Relaxed point defects in BaSe3 (P-421m)

Each is one defect in a periodic cell, named by the atoms that it adds and removes. Nearby atoms may have rearranged, and its site needn't be the most stable one. Unless it was free, the lattice is the bulk crystal's, which may come from another functional.

One Ba vacancy (Ba11Se36, charge -2), relaxed in r2SCAN:
47
Lattice="7.3568 7.3568 0 -7.3568 7.3568 0 0 0 12.848" pbc="T T T"
Ba 0.001 7.351 0.001
Ba 3.684 11.025 0.008
Se 0.014 3.635 0.788
Se 0.009 11.063 0.785
Se -1.422 2.316 2.118
Se 1.391 5.113 2.07
Se -1.388 9.605 2.06
Se 1.429 12.402 2.118
Se 5.071 5.941 2.21
Se -2.288 5.969 2.241
Se 2.283 8.748 2.237
Se -5.06 8.789 2.204
Se 3.679 7.308 3.546
Se -3.68 7.406 3.547
Ba 0.005 0.005 4.108
Ba 3.684 3.683 4.259
Ba -0.004 7.356 4.274
Ba 3.678 11.033 4.273
Se 0.004 3.679 5.012
Se 0.01 11.033 5.008
Se -1.381 2.257 6.325
Se 1.408 5.091 6.343
Se -1.401 9.634 6.336
Se 1.385 12.469 6.326
Se -2.275 5.958 6.501
Se 5.112 5.981 6.515
Se -5.103 8.746 6.506
Se 2.276 8.758 6.497
Se 3.679 7.349 7.834
Se -3.684 7.359 7.828
Ba -3.677 3.679 8.568
Ba 3.686 3.685 8.557
Ba -0.002 7.353 8.571
Ba -7.354 7.358 8.734
Se -0.035 3.682 9.284
Se 0.057 11.028 9.295
Se -1.416 2.3 10.62
Se 1.395 5.074 10.609
Se -1.386 9.642 10.601
Se 1.422 12.419 10.645
Se 5.057 5.932 10.732
Se -5.04 8.788 10.71
Se -2.247 5.97 10.778
Se 2.25 8.746 10.765
Se -3.727 7.349 12.047
Se 3.706 7.348 12.05
Ba -3.674 11.031 12.829

One Ba vacancy (Ba11Se36, charge -1, atomic moments summing to 0.6 μB), relaxed in r2SCAN:
47
Lattice="7.3568 7.3568 0 -7.3568 7.3568 0 0 0 12.848" pbc="T T T"
Se 0.012 3.649 0.78
Se 0.012 11.08 0.779
Se -1.377 9.63 2.049
Se -1.404 2.325 2.104
Se 1.396 5.106 2.063
Se 1.442 12.387 2.11
Se -2.296 5.977 2.231
Se 5.051 5.951 2.202
Se 2.284 8.748 2.242
Se -5.062 8.779 2.217
Se 3.675 7.312 3.552
Se -3.677 7.402 3.555
Ba 0.004 14.705 4.124
Ba -3.671 3.672 4.299
Ba 3.677 3.683 4.279
Ba -0.006 7.354 4.282
Se 0.009 3.678 5.013
Se 0.011 11.036 5.01
Se -1.37 2.252 6.319
Se 1.407 5.092 6.339
Se -1.399 9.637 6.329
Se 1.394 12.466 6.319
Se -2.278 5.958 6.508
Se 5.105 5.984 6.519
Se -5.106 8.737 6.511
Se 2.276 8.762 6.502
Se -3.684 7.359 7.83
Se 3.678 7.355 7.832
Ba -3.667 3.669 8.574
Ba 0.002 7.359 8.559
Ba -3.673 11.035 8.552
Ba 0.005 14.704 8.723
Se -0.035 3.686 9.286
Se 0.056 11.029 9.294
Se -1.39 2.299 10.634
Se 1.394 5.078 10.608
Se -1.377 9.651 10.612
Se 1.426 12.411 10.643
Se 5.04 5.935 10.741
Se -5.051 8.773 10.71
Se -2.26 5.978 10.775
Se 2.251 8.745 10.765
Se -3.739 7.346 12.042
Se 3.693 7.346 12.049
Ba -3.67 3.671 12.847
Ba 3.662 3.664 12.826
Ba 0.004 7.35 12.834

One Se vacancy (Ba12Se35, charge +2), loosely relaxed in r2SCAN:
47
Lattice="7.3568 7.3568 0 -7.3568 7.3568 0 0 0 12.848" pbc="T T T"
Se 0.014 11.029 0.788
Se 0.811 4.495 1.867
Se -0.836 2.818 1.951
Se -1.376 9.611 2.088
Se 1.416 12.453 2.081
Se -2.276 5.924 2.241
Se 5.087 5.993 2.2
Se 2.28 8.704 2.192
Se -5.055 8.808 2.234
Se -3.68 7.352 3.483
Se 3.689 7.354 3.537
Ba -0.034 0.065 4.318
Ba 3.707 3.742 4.332
Ba 0.054 7.326 4.324
Ba 3.662 10.989 4.328
Se 0.011 11.023 5.012
Se -0.006 3.683 5.108
Se -1.384 9.625 6.324
Se 1.388 12.451 6.318
Se -1.412 2.293 6.413
Se 1.422 5.074 6.41
Se -2.307 5.956 6.467
Se 5.077 5.975 6.497
Se -5.072 8.77 6.472
Se 2.266 8.755 6.493
Se -3.694 7.353 7.787
Se 3.666 7.357 7.808
Ba -0.017 7.336 8.548
Ba 0 0.029 8.555
Ba -3.666 11.027 8.558
Ba 3.659 11.045 8.564
Se 0.001 3.683 9.272
Se -0.003 11.043 9.325
Se -1.387 2.319 10.624
Se 1.404 5.053 10.604
Se -1.385 9.637 10.641
Se 1.396 12.442 10.639
Se -2.285 5.948 10.816
Se 5.077 5.985 10.812
Se 2.27 8.743 10.81
Se -5.085 8.78 10.816
Se -3.68 7.366 12.106
Se 3.672 7.359 12.143
Ba 0.001 0.009 12.81
Ba 0.009 7.341 12.792
Ba -3.643 11.041 12.82
Ba 3.666 11.018 12.821

One Se vacancy (Ba12Se35, charge -2), relaxed in r2SCAN:
47
Lattice="7.3568 7.3568 0 -7.3568 7.3568 0 0 0 12.848" pbc="T T T"
Ba -0.052 0.065 0.074
Ba -3.608 3.629 0.068
Ba 3.612 3.728 0.068
Ba 0.06 7.292 0.077
Se 0.008 11.03 0.745
Se -1.403 9.634 2.062
Se 1.407 12.442 2.068
Se -1.286 2.393 2.189
Se 1.296 4.966 2.189
Se -2.248 5.937 2.202
Se -5.095 8.778 2.199
Se 5.052 5.983 2.271
Se 2.308 8.735 2.262
Se -3.683 7.347 3.471
Se 3.683 7.362 3.628
Se -0.002 3.674 4.216
Ba -0.091 0.123 4.291
Ba -3.559 3.592 4.284
Ba 3.554 3.766 4.288
Ba 0.102 7.224 4.296
Se 0.013 11.031 5.04
Se -1.33 2.355 6.273
Se 1.334 5.003 6.302
Se -1.405 9.629 6.339
Se 1.409 12.449 6.353
Se -2.237 5.925 6.526
Se 5.081 5.959 6.537
Se -5.113 8.792 6.522
Se 2.282 8.765 6.531
Se -3.682 7.352 7.772
Se 3.678 7.359 7.844
Ba -0.046 0.07 8.527
Ba -3.616 3.651 8.517
Ba 3.618 3.716 8.517
Ba 0.04 7.301 8.528
Se 0.007 3.681 9.185
Se 0.006 11.033 9.325
Se -1.384 2.309 10.599
Se 1.38 5.064 10.603
Se -1.413 9.627 10.627
Se 1.41 12.454 10.633
Se 5.081 5.957 10.838
Se 2.274 8.769 10.827
Se -2.264 5.954 10.868
Se -5.096 8.776 10.855
Se 3.669 7.356 12.149
Se -3.69 7.358 12.168

One Se vacancy (Ba12Se35, charge -4), relaxed in r2SCAN:
47
Lattice="7.3568 7.3568 0 -7.3568 7.3568 0 0 0 12.848" pbc="T T T"
Ba -3.571 3.678 0.047
Ba 0.013 7.279 0.049
Ba -0.004 0.052 0.076
Ba 3.589 3.685 0.053
Se 0.032 11.038 0.78
Se -1.419 9.622 2.055
Se 1.444 12.463 2.112
Se -1.295 2.355 2.215
Se 1.296 4.976 2.178
Se -2.183 5.876 2.177
Se -5.159 8.832 2.188
Se 5.059 5.953 2.291
Se 2.293 8.767 2.254
Se -3.702 7.333 3.405
Se 3.661 7.371 3.625
Se -0.019 3.665 4.186
Ba -0.068 0.09 4.303
Ba -3.552 3.619 4.276
Ba 3.528 3.739 4.282
Ba 0.087 7.222 4.283
Se 0.033 11.041 5.063
Se -1.334 2.333 6.262
Se 1.343 5.028 6.306
Se -1.431 9.625 6.325
Se 1.435 12.466 6.39
Se -2.204 5.905 6.531
Se -5.145 8.814 6.534
Se 2.268 8.798 6.53
Se 5.088 5.941 6.572
Se -3.685 7.35 7.769
Se 3.671 7.386 7.855
Ba -3.577 3.677 8.542
Ba 3.607 3.701 8.542
Ba 0.023 7.3 8.547
Ba -0.021 0.054 8.574
Se 0.015 3.672 9.201
Se 0.027 11.04 9.358
Se -1.383 2.284 10.603
Se 1.388 5.084 10.587
Se -1.442 9.608 10.621
Se 1.451 12.487 10.665
Se 2.231 8.831 10.801
Se -2.127 5.811 10.857
Se 5.112 5.9 10.852
Se -5.236 8.91 10.873
Se -3.722 7.354 12.045
Se 3.649 7.378 12.116

One Se vacancy (Ba12Se35, charge +1, atomic moments summing to 0.6 μB), loosely relaxed in r2SCAN:
47
Lattice="7.3568 7.3568 0 -7.3568 7.3568 0 0 0 12.848" pbc="T T T"
Se 0.012 11.032 0.773
Se -0.853 2.823 1.936
Se 0.819 4.492 1.901
Se -1.403 9.628 2.07
Se 1.417 12.451 2.074
Se -2.266 5.922 2.245
Se 5.081 5.995 2.203
Se 2.286 8.724 2.199
Se -5.072 8.796 2.244
Se -3.673 7.353 3.493
Se 3.686 7.36 3.555
Ba -0.03 0.043 4.325
Ba 3.694 3.739 4.327
Ba 0.04 7.331 4.321
Ba 3.672 10.986 4.328
Se 0.008 11.031 5.001
Se 0.001 3.677 5.097
Se -1.399 9.626 6.308
Se 1.396 12.454 6.316
Se -1.415 2.281 6.404
Se 1.416 5.087 6.403
Se -2.286 5.952 6.481
Se 5.094 5.97 6.505
Se -5.069 8.771 6.483
Se 2.267 8.755 6.495
Se -3.684 7.353 7.796
Se 3.673 7.357 7.811
Ba 0.006 0.032 8.564
Ba -3.686 3.685 8.56
Ba -0.013 7.336 8.558
Ba -3.671 11.036 8.555
Se 0.001 3.677 9.279
Se 0.003 11.037 9.329
Se -1.394 2.303 10.627
Se 1.394 5.065 10.616
Se -1.393 9.632 10.645
Se 1.398 12.447 10.646
Se -2.276 5.943 10.817
Se 5.082 5.969 10.802
Se -5.083 8.783 10.808
Se 2.274 8.753 10.793
Se -3.683 7.36 12.107
Se 3.675 7.358 12.126
Ba -7.354 7.356 12.805
Ba 0.006 7.355 12.802
Ba -3.654 11.045 12.805
Ba 3.664 11.019 12.81

One Se vacancy (Ba12Se35, charge -1, atomic moments summing to 0.6 μB), loosely relaxed in r2SCAN:
47
Lattice="7.3568 7.3568 0 -7.3568 7.3568 0 0 0 12.848" pbc="T T T"
Ba -3.598 3.638 0.046
Ba 3.598 3.718 0.045
Ba -0.051 0.082 0.055
Ba 0.058 7.274 0.054
Se 0.011 11.033 0.756
Se -1.146 2.542 2.055
Se 1.148 4.814 2.055
Se -1.407 9.626 2.052
Se 1.414 12.454 2.066
Se -2.238 5.929 2.218
Se 5.064 5.972 2.226
Se 2.299 8.749 2.219
Se -5.101 8.787 2.217
Se -3.682 7.345 3.486
Se 3.676 7.354 3.563
Ba -0.045 0.104 4.238
Ba -3.581 3.644 4.231
Ba 3.582 3.723 4.228
Ba 0.053 7.255 4.235
Se 0.004 3.674 4.968
Se 0.012 11.032 4.996
Se -1.407 9.626 6.291
Se 1.408 12.454 6.306
Se -1.393 2.294 6.375
Se 1.397 5.068 6.381
Se -2.267 5.958 6.513
Se 5.082 5.956 6.489
Se -5.081 8.76 6.512
Se 2.277 8.77 6.481
Se -3.68 7.352 7.818
Se 3.674 7.357 7.797
Ba -3.691 3.702 8.549
Ba -3.659 11.021 8.544
Ba -0.005 7.374 8.553
Ba -0.001 14.704 8.558
Se -0.001 3.677 9.238
Se 0.005 11.036 9.337
Se -1.394 2.297 10.588
Se 1.39 5.067 10.583
Se -1.401 9.633 10.65
Se 1.403 12.448 10.659
Se -2.261 5.952 10.832
Se 5.08 5.952 10.819
Se -5.097 8.775 10.821
Se 2.273 8.768 10.805
Se -3.688 7.356 12.125
Se 3.673 7.358 12.125

One Se vacancy (Ba12Se35, charge -3, atomic moments summing to 0.6 μB), loosely relaxed in r2SCAN:
47
Lattice="7.3568 7.3568 0 -7.3568 7.3568 0 0 0 12.848" pbc="T T T"
Ba -3.558 3.696 0.045
Ba 3.572 3.668 0.049
Ba -0.009 7.269 0.049
Ba 0.02 0.084 0.058
Se 0.014 11.033 0.764
Se -1.406 9.641 2.078
Se 1.419 12.445 2.088
Se -1.29 2.37 2.213
Se 1.284 4.966 2.171
Se -2.209 5.908 2.214
Se -5.133 8.809 2.219
Se 5.044 5.98 2.264
Se 2.308 8.737 2.253
Se -3.689 7.344 3.442
Se 3.678 7.363 3.625
Se -0.02 3.657 4.194
Ba -0.083 0.097 4.296
Ba -3.561 3.6 4.283
Ba 3.532 3.761 4.286
Ba 0.094 7.221 4.289
Se 0.015 11.036 5.041
Se -1.337 2.337 6.259
Se 1.34 5.021 6.311
Se -1.412 9.636 6.332
Se 1.414 12.448 6.362
Se -2.229 5.928 6.524
Se -5.118 8.791 6.519
Se 2.283 8.775 6.546
Se 5.079 5.957 6.558
Se -3.68 7.353 7.782
Se 3.681 7.369 7.859
Ba -3.573 3.677 8.549
Ba 3.591 3.694 8.543
Ba -0.018 0.081 8.561
Ba 0.018 7.281 8.552
Se 0.013 3.677 9.197
Se 0.011 11.038 9.359
Se -1.385 2.287 10.591
Se 1.396 5.079 10.585
Se -1.431 9.62 10.64
Se 1.439 12.475 10.654
Se 2.277 8.775 10.836
Se -2.081 5.775 10.859
Se 5.079 5.959 10.851
Se -5.276 8.954 10.865
Se -3.705 7.364 11.976
Se 3.667 7.36 12.163

One Se vacancy (Ba12Se35, charge +3, atomic moments summing to 0.6 μB), relaxed in r2SCAN:
47
Lattice="7.3568 7.3568 0 -7.3568 7.3568 0 0 0 12.848" pbc="T T T"
Ba 3.531 11.084 0.025
Ba 0.11 14.535 0.02
Se -0.276 3.349 0.227
Se 0.022 11.05 0.822
Se -1.464 2.178 1.847
Se -1.398 9.661 2.107
Se 4.958 5.88 2.199
Se -2.231 5.979 2.208
Se 2.183 8.639 2.192
Se -5.091 8.841 2.198
Se 1.414 12.415 2.178
Se 3.634 7.322 3.511
Se -3.661 7.407 3.48
Ba 0.004 0.006 4.272
Ba 3.708 11.003 4.28
Ba -0.04 7.45 4.376
Ba -3.612 11.026 4.383
Se 0.011 3.676 5.102
Se 0.002 11.042 5.053
Se 1.441 12.45 6.311
Se -1.37 2.268 6.407
Se 1.387 5.081 6.422
Se -1.393 9.677 6.405
Se -2.287 5.963 6.479
Se 5.084 6.013 6.514
Se -5.066 8.764 6.484
Se 2.288 8.769 6.508
Se -3.665 7.37 7.799
Se 3.693 7.397 7.835
Ba -3.711 3.727 8.537
Ba -7.259 7.29 8.536
Ba 3.694 3.713 8.562
Ba -0.01 7.383 8.553
Se 0.012 11.042 9.28
Se 0.063 3.729 9.368
Se -1.397 9.666 10.603
Se 1.412 12.416 10.614
Se 1.43 5.131 10.675
Se -5.061 8.737 10.744
Se -2.294 5.952 10.764
Se 5.084 6.013 10.779
Se 2.303 8.759 10.77
Se -1.258 2.376 10.979
Se -3.684 7.345 12.08
Se 3.646 7.339 12.104
Ba -0.106 7.47 12.775
Ba -3.59 10.957 12.778

One interstitial Ba atom (Ba13Se36, charge +2), loosely relaxed in r2SCAN:
49
Lattice="7.3568 7.3568 0 -7.3568 7.3568 0 0 0 12.848" pbc="T T T"
Ba -0.002 14.267 0.019
Se 0.118 10.922 0.887
Se 1.693 5.076 1.921
Se -1.424 2.115 1.978
Se -2.512 6.188 2.101
Se -5.22 8.886 2.141
Se -0.621 4.408 2.207
Se -1.305 9.531 2.172
Se 1.461 12.38 2.196
Se 5.06 5.947 2.289
Se 2.343 8.713 2.291
Se -3.904 7.497 3.54
Se 3.693 7.333 3.676
Ba 0.135 7.29 4.319
Ba 7.336 7.369 4.334
Ba 3.732 10.937 4.331
Ba -3.672 10.994 4.32
Se 0.037 10.991 4.992
Se 0.022 3.602 5.232
Se -2.257 5.946 6.317
Se -1.36 9.58 6.294
Se 1.423 12.416 6.293
Se -1.39 2.203 6.509
Se 1.467 5.021 6.46
Se 5.109 5.894 6.457
Se -5.074 8.723 6.503
Se 2.322 8.722 6.467
Se -3.623 7.297 7.726
Se 3.721 7.299 7.766
Ba -3.706 3.784 8.468
Ba -0.048 7.359 8.456
Ba -3.586 10.936 8.505
Ba 0.041 14.61 8.521
Se -0.006 3.672 8.994
Se 0.059 10.995 9.247
Se -1.506 2.258 10.318
Se 1.434 5.145 10.33
Se -1.308 9.567 10.569
Se 1.439 12.382 10.609
Se 5.095 5.903 10.716
Se -4.962 8.619 10.743
Se 2.343 8.732 10.677
Se -2.187 5.902 11.009
Se 3.707 7.329 12.028
Se -3.646 7.307 12.292
Ba 0.5 3.15 12.421
Ba 0.178 7.448 12.81
Ba -3.215 10.927 12.842
Ba 3.574 10.944 12.829

One interstitial Ba atom (Ba13Se36, charge +1, atomic moments summing to 0.6 μB), relaxed in r2SCAN:
49
Lattice="7.3568 7.3568 0 -7.3568 7.3568 0 0 0 12.848" pbc="T T T"
Ba 3.585 10.95 0.023
Ba -3.209 10.978 0.024
Ba -0.051 14.278 0.069
Se 0.119 10.94 0.918
Se 1.812 5.251 1.767
Se -1.565 1.99 1.869
Se -5.248 8.93 2.027
Se -0.422 4.273 2.187
Se -2.331 6.035 2.231
Se -1.325 9.545 2.193
Se 1.485 12.419 2.222
Se 2.321 8.73 2.342
Se 5.094 5.923 2.376
Se -3.956 7.507 3.408
Se 3.682 7.332 3.71
Ba 0.008 0.082 4.297
Ba 0.109 7.26 4.295
Ba 3.765 10.938 4.313
Ba -3.746 10.963 4.271
Se 0.032 11.002 4.981
Se -0.026 3.614 5.23
Se -1.382 9.589 6.268
Se 1.424 12.427 6.278
Se 1.453 5.024 6.449
Se 5.102 5.901 6.433
Se -2.279 5.956 6.373
Se -1.406 2.189 6.53
Se 2.304 8.724 6.465
Se -5.081 8.739 6.581
Se -3.632 7.302 7.786
Se 3.711 7.299 7.756
Ba -3.728 3.773 8.473
Ba -0.056 7.38 8.454
Ba -3.573 10.956 8.499
Ba 0.046 14.593 8.526
Se -0.014 3.665 8.986
Se 0.057 11.005 9.246
Se -1.505 2.241 10.309
Se 1.435 5.14 10.306
Se -1.32 9.59 10.569
Se 1.426 12.385 10.624
Se 5.095 5.913 10.697
Se 2.314 8.744 10.683
Se -4.931 8.602 10.798
Se -2.171 5.873 10.994
Se 3.7 7.338 12.004
Se -3.599 7.273 12.312
Ba 0.502 3.146 12.427
Ba 0.127 7.451 12.847

One interstitial Se atom (Ba12Se37, charge +2), loosely relaxed in r2SCAN:
49
Lattice="7.3568 7.3568 0 -7.3568 7.3568 0 0 0 12.848" pbc="T T T"
Ba 0.017 7.474 0.052
Ba -3.249 11.175 0.181
Se 0.094 10.99 0.857
Se -0.275 4.135 1.131
Se -1.368 2.272 2.049
Se -5.04 8.826 2.119
Se 1.465 12.464 2.1
Se 1.499 5.189 2.248
Se -2.303 5.987 2.188
Se 2.322 8.746 2.225
Se -1.311 9.614 2.198
Se 5.187 6.031 2.345
Se -3.721 7.415 3.526
Se 3.676 7.374 3.607
Ba 0.019 7.341 4.338
Ba -7.226 7.415 4.306
Ba 3.667 11.003 4.272
Ba -3.675 11.011 4.354
Se 0.013 11.017 5.031
Se 0.028 3.684 5.106
Se 1.398 12.436 6.332
Se -1.406 2.267 6.378
Se -2.283 5.918 6.406
Se 5.077 5.958 6.438
Se -1.397 9.634 6.358
Se 1.399 5.048 6.506
Se 2.246 8.729 6.484
Se -5.053 8.765 6.578
Se -3.64 7.292 7.789
Se 3.638 7.294 7.773
Ba -0.135 7.398 8.499
Ba -3.561 11.034 8.539
Ba 3.569 11.052 8.498
Ba -0.037 14.615 8.512
Se -0.243 3.432 9.007
Se 0.003 11 9.313
Se -1.601 2.141 10.396
Se -4.916 8.567 10.619
Se 1.388 12.406 10.633
Se 1.237 4.626 10.728
Se 5.049 5.93 10.736
Se 2.2 8.621 10.715
Se -1.396 9.625 10.655
Se -2.204 5.885 10.887
Se 3.636 7.304 12.068
Se 1.184 2.856 12.245
Se -3.585 7.269 12.221
Ba 3.581 10.942 12.79
Ba -0.051 14.53 12.818

One interstitial Se atom (Ba12Se37, charge +4), loosely relaxed in r2SCAN:
49
Lattice="7.3568 7.3568 0 -7.3568 7.3568 0 0 0 12.848" pbc="T T T"
Ba -0.086 0.169 0.003
Se 0.253 11.294 0.065
Se 0.034 3.743 0.71
Se -3.24 8.08 1.626
Se 1.439 12.477 1.75
Se 1.401 5.159 2.04
Se -1.33 2.391 2.118
Se 5.081 5.982 2.128
Se 2.288 8.829 2.12
Se -1.544 9.612 2.186
Se -2.304 6.032 2.33
Se -5.213 8.858 2.651
Se 3.657 7.378 3.424
Ba 0.09 7.398 4.312
Ba 3.594 10.954 4.266
Ba -0.157 14.528 4.327
Ba 3.685 3.869 4.355
Se -3.774 7.408 4.814
Se -0.018 3.722 4.986
Se -0.03 10.991 5.155
Se -1.379 2.27 6.276
Se 1.351 5.071 6.378
Se -5.037 8.644 6.444
Se 2.31 8.705 6.363
Se 5.072 5.932 6.515
Se -2.441 6.048 6.469
Se 1.38 12.368 6.456
Se -1.382 9.658 6.559
Se 3.659 7.345 7.769
Se -3.676 7.25 8.232
Ba 0.219 7.42 8.548
Ba 3.638 10.734 8.48
Ba 3.695 3.754 8.594
Ba 7.239 7.289 8.556
Se 0.054 3.655 9.236
Se -0.078 10.94 9.217
Se -2.269 5.837 10.066
Se -1.332 2.264 10.56
Se 1.39 5.063 10.606
Se -5.007 8.605 10.603
Se -1.424 9.571 10.614
Se 5.096 5.986 10.738
Se 2.328 8.775 10.772
Se 1.277 12.26 10.879
Se -3.442 7.166 11.655
Se 3.728 7.379 12.073
Ba -3.506 3.633 12.787
Ba 3.64 3.889 12.78
Ba 0.158 7.398 12.793

One interstitial Se atom (Ba12Se37, charge -2), loosely relaxed in r2SCAN:
49
Lattice="7.3568 7.3568 0 -7.3568 7.3568 0 0 0 12.848" pbc="T T T"
Ba -3.584 3.589 0.045
Ba 3.834 3.848 0.024
Ba 0.043 7.287 0.034
Se 0.916 2.752 0.052
Ba 7.175 7.184 0.054
Se 0.041 10.987 0.785
Se -0.251 3.945 1.728
Se -5.115 8.769 1.865
Se -1.773 1.928 2.023
Se 1.749 5.48 1.964
Se -1.406 9.598 2.068
Se 1.44 12.424 2.085
Se -2.238 5.903 2.189
Se 2.237 8.807 2.433
Se 5.078 5.935 2.465
Se -3.684 7.316 3.604
Se 3.629 7.384 3.757
Ba 0.071 0.095 4.187
Ba 3.55 3.586 4.158
Ba -3.603 3.689 4.264
Ba -0.007 7.275 4.253
Se 0.005 3.621 5.039
Se 0.004 11.026 5.026
Se 1.419 5.04 6.338
Se -1.412 9.616 6.315
Se 1.411 12.43 6.337
Se -1.391 2.222 6.37
Se 5.089 5.923 6.438
Se -5.048 8.719 6.506
Se 2.261 8.752 6.483
Se -2.216 5.89 6.566
Se -3.64 7.306 7.833
Se 3.693 7.33 7.758
Ba -3.683 3.682 8.545
Ba -7.313 7.325 8.53
Ba -0.013 7.358 8.542
Ba -3.66 10.995 8.508
Se 0.016 3.644 9.185
Se 0.029 11.016 9.276
Se -1.437 2.226 10.448
Se 1.43 5.103 10.448
Se 5.101 5.931 10.599
Se -1.379 9.624 10.599
Se 1.42 12.407 10.631
Se -4.988 8.671 10.67
Se 2.263 8.76 10.739
Se -2.206 5.878 10.795
Se 3.699 7.309 11.953
Se -3.644 7.292 12.099

One interstitial Se atom (Ba12Se37, charge -4), loosely relaxed in r2SCAN:
49
Lattice="7.3568 7.3568 0 -7.3568 7.3568 0 0 0 12.848" pbc="T T T"
Ba -3.474 3.944 0.062
Ba -0.292 7.247 0.066
Ba -7.082 7.511 0.098
Ba -3.801 10.772 0.071
Se -3.719 7.319 0.338
Se 0.005 3.68 0.687
Se 0.137 10.721 1.096
Se -1.424 2.238 1.964
Se 1.416 5.138 1.967
Se 2.128 8.906 2.095
Se 5.154 5.941 2.199
Se -1.549 9.527 2.271
Se 1.617 12.636 2.367
Se -1.905 5.573 2.677
Se -5.418 9.191 2.679
Se -3.965 7.086 3.042
Se 3.682 7.363 3.433
Ba 3.698 3.848 4.343
Ba 0.077 7.385 4.326
Ba 3.703 10.92 4.325
Ba -0.062 0.076 4.35
Se 0.025 11.057 5.016
Se -0.072 3.727 5.244
Se 1.454 12.491 6.274
Se 1.453 5.133 6.442
Se -2.237 5.923 6.433
Se -5.073 8.794 6.446
Se -1.389 9.661 6.371
Se -1.413 2.242 6.53
Se 2.287 8.763 6.596
Se 5.123 5.963 6.657
Se -3.669 7.339 7.71
Se 3.693 7.367 7.941
Ba 3.643 3.645 8.626
Ba -3.736 3.78 8.646
Ba -0.044 7.343 8.618
Ba -7.218 7.296 8.672
Se 0.054 3.736 9.145
Se 0.185 11.184 9.548
Se -1.365 2.304 10.467
Se 1.438 5.139 10.524
Se -1.648 9.406 10.631
Se -1.914 5.634 10.656
Se -5.429 9.149 10.714
Se -3.466 7.609 10.797
Se 2.264 8.806 10.833
Se 1.6 12.618 10.826
Se 5.146 5.93 10.882
Se 3.687 7.368 12.138

One interstitial Se atom (Ba12Se37, charge +1, atomic moments summing to 0.6 μB), loosely relaxed in r2SCAN:
49
Lattice="7.3568 7.3568 0 -7.3568 7.3568 0 0 0 12.848" pbc="T T T"
Ba 0.007 7.409 0.012
Ba -3.306 11.145 0.102
Se 0.093 10.982 0.821
Se -0.24 4.049 1.162
Se -1.434 2.269 2.139
Se -5.012 8.761 2.059
Se -1.322 9.596 2.134
Se 1.454 12.441 2.1
Se -2.292 5.97 2.24
Se 2.307 8.738 2.206
Se 1.475 5.192 2.294
Se 5.154 5.974 2.328
Se 3.66 7.348 3.577
Se -3.705 7.373 3.599
Ba -7.25 7.403 4.29
Ba -0.013 7.357 4.339
Ba -3.669 10.951 4.32
Ba 3.66 11.012 4.292
Se 0.016 3.651 5.055
Se -0.007 11.005 5.058
Se -1.406 2.242 6.336
Se 1.384 12.434 6.348
Se 1.415 5.044 6.39
Se 5.078 5.94 6.419
Se -1.402 9.625 6.399
Se -2.268 5.906 6.456
Se 2.255 8.733 6.471
Se -5.058 8.741 6.564
Se 3.663 7.306 7.749
Se -3.645 7.29 7.813
Ba 3.713 3.713 8.543
Ba -0.045 7.345 8.529
Ba 7.297 7.302 8.516
Ba 3.603 11.034 8.505
Se -0.079 3.591 9.142
Se 0.004 11.008 9.292
Se -1.527 2.249 10.439
Se 1.279 4.955 10.584
Se -4.962 8.617 10.62
Se -1.396 9.615 10.615
Se 1.386 12.415 10.623
Se 5.051 5.957 10.712
Se 2.237 8.696 10.747
Se -2.236 5.892 10.848
Se 3.644 7.318 12.068
Se -3.625 7.292 12.155
Se 1.173 2.654 12.497
Ba 3.615 10.98 12.81
Ba -0.097 14.502 12.84

One interstitial Se atom (Ba12Se37, charge +3, atomic moments summing to 0.6 μB), loosely relaxed in r2SCAN:
49
Lattice="7.3568 7.3568 0 -7.3568 7.3568 0 0 0 12.848" pbc="T T T"
Se 0.038 3.667 0.684
Se 0.058 11.067 0.705
Se -4.152 8.003 1.445
Se -1.414 2.362 2.033
Se 1.383 5.104 2.022
Se -1.299 9.631 1.974
Se 1.429 12.463 2.022
Se 5.086 5.99 2.058
Se 2.273 8.779 2.092
Se -2.646 6.386 2.28
Se -5.379 9.057 3.202
Se 3.679 7.381 3.385
Ba 3.641 10.974 4.249
Ba 3.9 3.965 4.332
Ba 0.107 7.385 4.257
Ba 7.1 7.121 4.364
Se -3.858 7.519 4.713
Se -0.004 3.712 4.975
Se 0.052 11.007 5.031
Se -1.356 2.281 6.287
Se 1.421 5.058 6.309
Se -1.351 9.635 6.34
Se -2.347 6.042 6.372
Se 2.328 8.724 6.36
Se 1.412 12.388 6.385
Se 5.089 5.965 6.602
Se -4.963 8.657 6.582
Se 3.654 7.399 7.812
Se -3.55 7.238 8.145
Ba 0.164 7.429 8.496
Ba 3.638 10.875 8.492
Ba -3.539 11.06 8.59
Ba -0.011 14.62 8.586
Se 0.072 3.625 9.221
Se 0.046 10.989 9.33
Se -2.087 5.788 10.258
Se 1.475 5.017 10.545
Se -1.31 2.233 10.555
Se -4.921 8.642 10.562
Se 1.45 12.396 10.64
Se -1.35 9.605 10.66
Se 5.128 5.969 10.77
Se 2.302 8.747 10.762
Se -3.482 7.101 11.667
Se 3.711 7.36 12.073
Ba -3.604 3.647 12.721
Ba 0.043 7.253 12.717
Ba -0.011 0.059 12.798
Ba 3.684 3.766 12.77
